Relaxed surfaces of MoV3O6 (R32)

Miller indices refer to the conventional cell with roughly a = 5.0 Å, c = 28.5 Å. A slab's termination, or an adsorbate's site, needn't be the most stable one. Unless it was free, the lattice is the bulk crystal's, which may come from another functional.

A (0001) slab (4 Mo, 24 O and 12 V atoms, net moment 14 μB), relaxed in r2SCAN with the first 20 atoms held:
40
Lattice="4.9805 0 0 -2.4902 4.3132 0 0 0 33.4279" pbc="T T F"
V 2.49 1.438 12.092
O 3.422 0.02 13.07
O 0.796 1.34 13.07
O 3.252 2.954 13.07
Mo 0 2.875 14.189
V 0 0 14.423
O -0.827 1.443 15.51
O 1.654 2.875 15.51
O -0.827 4.308 15.51
V 2.49 1.438 16.597
Mo 0 2.875 16.831
O 3.287 0.098 17.95
O 0.932 1.418 17.95
O 3.252 2.797 17.95
V 0 0 18.927
V 2.49 1.438 19.297
O 1.549 0 20.28
O -0.774 1.341 20.28
O 1.716 2.972 20.28
V 0 2.875 21.264
Mo 0 0 7.883
O 0.877 1.601 8.377
O -1.542 2.754 8.377
O 0.666 4.272 8.377
V 2.49 1.438 9.433
V 0 2.875 9.663
O 1.708 0.079 10.732
O 4.058 1.439 10.732
O 1.705 2.795 10.732
V 0 0 11.732
V 0 0 21.63
O 0.758 1.516 22.622
O -1.557 2.899 22.622
O 0.799 4.212 22.622
Mo 2.49 1.438 23.77
V 0 2.875 23.953
O -0.832 1.469 25.087
O 1.634 2.858 25.087
O -0.802 4.3 25.087
V 0 0 25.548

A (10-14) slab (6 Mo, 36 O and 18 V atoms, net moment 24 μB), relaxed in r2SCAN:
60
Lattice="4.9805 0 0 0 11.1401 0 0 0 24.4221" pbc="T T F"
O 3.296 2.228 7.334
O 4.124 10.515 7.306
O 4.155 4.974 7.412
O 3.376 7.74 7.477
Mo 4.848 1.176 7.939
V 2.595 3.968 7.873
V 4.836 6.72 7.88
V 2.666 9.504 7.968
O 0.953 2.861 8.402
O 1.525 5.601 8.385
O 0.973 8.328 8.43
O 1.626 11.137 8.44
V 2.529 1.676 9.138
V 0.01 4.43 9.166
V 2.455 7.158 9.212
Mo 4.959 9.983 9.151
O 3.289 3.539 9.652
O 4.188 6.288 9.678
O 4.156 0.699 9.774
O 3.261 8.992 9.758
O 1.669 1.494 10.963
O 0.783 4.382 10.975
O 1.684 7.121 11.024
O 0.79 9.836 11.082
Mo 2.476 3.363 11.545
V 4.967 6.216 11.503
V 2.46 8.961 11.549
V 0.033 0.547 11.588
O 4.141 2.227 12.211
O 3.422 5.062 12.184
O 4.007 7.797 12.211
O 3.422 10.531 12.238
V 0.033 3.906 12.834
Mo 2.476 1.09 12.877
V 2.46 6.633 12.873
V 4.967 9.377 12.919
O 0.79 5.758 13.34
O 0.783 0.071 13.447
O 1.684 8.473 13.398
O 1.669 2.959 13.459
O 4.156 3.755 14.648
O 3.261 6.602 14.664
O 4.188 9.305 14.745
O 3.289 0.914 14.77
V 2.455 8.436 15.21
V 0.01 0.024 15.256
V 2.529 2.778 15.284
Mo 4.959 5.61 15.271
O 0.953 1.592 16.02
O 1.626 4.457 15.982
O 0.973 7.265 15.992
O 1.525 9.992 16.037
V 2.595 0.485 16.549
Mo 4.848 3.277 16.483
V 2.666 6.09 16.454
V 4.836 8.873 16.543
O 3.376 7.854 16.946
O 4.155 10.62 17.01
O 3.296 2.225 17.088
O 4.124 5.079 17.116

A (10-17) slab (8 Mo, 48 O and 24 V atoms, net moment 30 μB), relaxed in r2SCAN with the first 32 atoms held:
80
Lattice="4.9805 0 0 -2.4902 13.8678 0 0 0 27.5755" pbc="T T F"
Mo 0 9.829 11.356
O 3.252 1.736 11.648
V 2.49 3.649 11.606
O 1.549 5.369 11.881
O 3.252 9.002 12.115
V 2.49 7.089 12.157
Mo 0 0.909 12.406
O 1.663 12.828 12.379
O 0.932 2.737 12.597
O -0.774 6.342 12.804
V 0 4.438 12.863
O 0.796 10.173 13.225
V 0 12.077 13.165
O 1.654 0 13.365
O 3.287 3.695 13.505
V 2.49 1.791 13.565
O 1.716 7.526 13.926
V 2.49 9.43 13.867
O -1.559 11.131 14.133
Mo 2.49 12.959 14.324
O 4.153 1.04 14.351
O 0.762 4.866 14.615
V 0 6.779 14.573
O -0.942 8.499 14.849
V 0 10.219 15.124
O 0.762 12.132 15.082
O 1.663 2.09 15.347
Mo 2.49 4.039 15.374
O 3.422 5.867 15.564
V 2.49 7.568 15.831
O 1.716 9.472 15.771
V 0 1.339 16.132
O 0.857 3.784 7.266
V 2.239 3.124 7.99
O 3.357 4.733 8.016
O 1.67 1.284 8.108
V 0.043 0.529 8.719
O -1.771 12.557 8.674
O 4.021 2.223 8.764
Mo 2.478 6.215 8.785
V -0.04 4.015 9.034
O 0.637 5.93 9.074
O -0.907 9.83 9.432
Mo -0.205 11.707 9.516
O 0.906 13.473 9.589
O 1.692 3.234 9.836
V 2.541 1.307 9.879
O 3.312 7.153 10.257
V 2.518 9.093 10.29
O 1.581 10.807 10.309
O 0.787 0.604 10.537
V 2.498 12.569 10.573
O 4.167 4.397 10.891
V 0.011 6.266 10.908
O 0.943 8.011 11.138
O -0.861 11.783 11.412
O -1.679 13.295 16.181
O 4.138 3.118 16.35
V 0.027 4.914 16.5
O 0.818 6.806 16.525
O -0.779 10.632 16.879
V 0.028 12.534 16.857
O 3.448 0.388 17.19
Mo 2.428 2.138 17.214
O 1.72 4.161 17.347
O 3.275 8.057 17.52
V 2.429 9.925 17.543
O 1.564 11.67 17.881
O 0.806 1.327 18.035
V -2.335 13.379 18.021
O -0.611 5.184 18.376
Mo -0.06 7.219 18.507
O 0.966 9.023 18.612
V 2.63 5.171 18.666
V -0.048 10.673 18.707
O -0.834 12.501 18.661
O -1.655 9.888 19.341
O 1.712 6.533 19.426
V 2.935 8.03 19.462
O -0.743 7.433 20.403

A (11-20) slab (10 Mo, 60 O and 30 V atoms, net moment 40 μB), relaxed in r2SCAN with the first 32 atoms held:
100
Lattice="8.6264 0 0 2.8755 9.5409 0 0 0 26.4142" pbc="T T F"
O 1.536 2.44 11.518
O 4.235 2.44 11.484
O 7.267 7.101 11.484
O 9.966 7.101 11.518
O 7.169 2.44 11.654
O 4.333 7.101 11.654
O 5.751 4.77 12.27
O 0 0 12.376
O 2.881 0 12.385
O 5.746 0 12.385
O 2.779 4.77 12.438
O 8.723 4.77 12.438
V 7.189 1.087 13.212
Mo 4.313 1.321 13.212
V 1.438 3.417 13.212
V 7.189 3.787 13.212
V 4.313 5.754 13.212
V 10.064 6.123 13.212
Mo 7.189 8.22 13.212
V 4.313 8.454 13.212
O 5.849 2.44 14.008
O 8.548 2.44 13.974
O 2.954 7.101 13.974
O 5.653 7.101 14.008
O 2.856 2.44 14.144
O 8.646 7.101 14.144
O 1.438 4.77 14.761
O 1.433 0 14.875
O 4.313 0 14.866
O 7.194 0 14.875
O 4.41 4.77 14.928
O 7.092 4.77 14.928
O 0 0 7.441
O 5.751 4.77 7.442
O 5.757 0.006 7.547
O 8.682 4.672 7.492
O 2.82 4.869 7.492
O 5.745 9.535 7.547
V 7.277 0.895 8.233
V 7.164 3.969 8.225
V 4.338 5.572 8.225
V 4.225 8.646 8.233
V 1.435 3.497 8.271
V 10.067 6.044 8.271
Mo 4.31 1.258 8.355
Mo 7.192 8.283 8.355
O 5.942 2.446 8.882
O 8.536 2.417 8.91
O 2.966 7.124 8.91
O 5.56 7.095 8.882
O 2.842 2.46 9.167
O 8.66 7.081 9.167
O 1.438 4.77 9.796
O 4.313 0 9.936
O 7.188 0.016 9.943
O 4.314 9.525 9.943
O 4.395 4.772 9.959
O 7.107 4.769 9.959
V 2.857 1.121 10.746
Mo 8.616 1.332 10.705
V 5.759 3.404 10.672
V 5.743 6.137 10.672
Mo 2.886 8.209 10.705
V 8.645 8.42 10.746
V 2.876 3.771 10.753
V 8.626 5.77 10.753
V 2.864 1.075 15.714
Mo 8.627 1.313 15.696
V 5.73 3.437 15.675
V 2.859 3.798 15.727
V 8.643 5.743 15.727
V 5.772 6.104 15.675
Mo 2.875 8.228 15.696
V 8.638 8.466 15.714
O 4.227 2.375 16.435
O 7.275 7.166 16.435
O 1.519 2.466 16.493
O 9.983 7.075 16.493
O 7.195 2.498 16.596
O 4.307 7.043 16.596
O 5.751 4.77 17.254
O 0 0 17.384
O 2.847 0 17.361
O 5.779 0 17.361
O 2.738 4.684 17.536
O 8.764 4.857 17.536
V 7.202 1.182 18.052
V 7.217 3.742 18.136
V 4.285 5.799 18.136
V 4.3 8.359 18.052
Mo 4.402 1.381 18.193
V 1.565 3.19 18.242
V 9.937 6.351 18.242
Mo 7.1 8.16 18.193
O 5.882 2.415 18.924
O 8.624 2.552 18.857
O 2.878 6.989 18.857
O 5.62 7.126 18.924
O 2.901 2.398 19.025
O 8.601 7.143 19.025
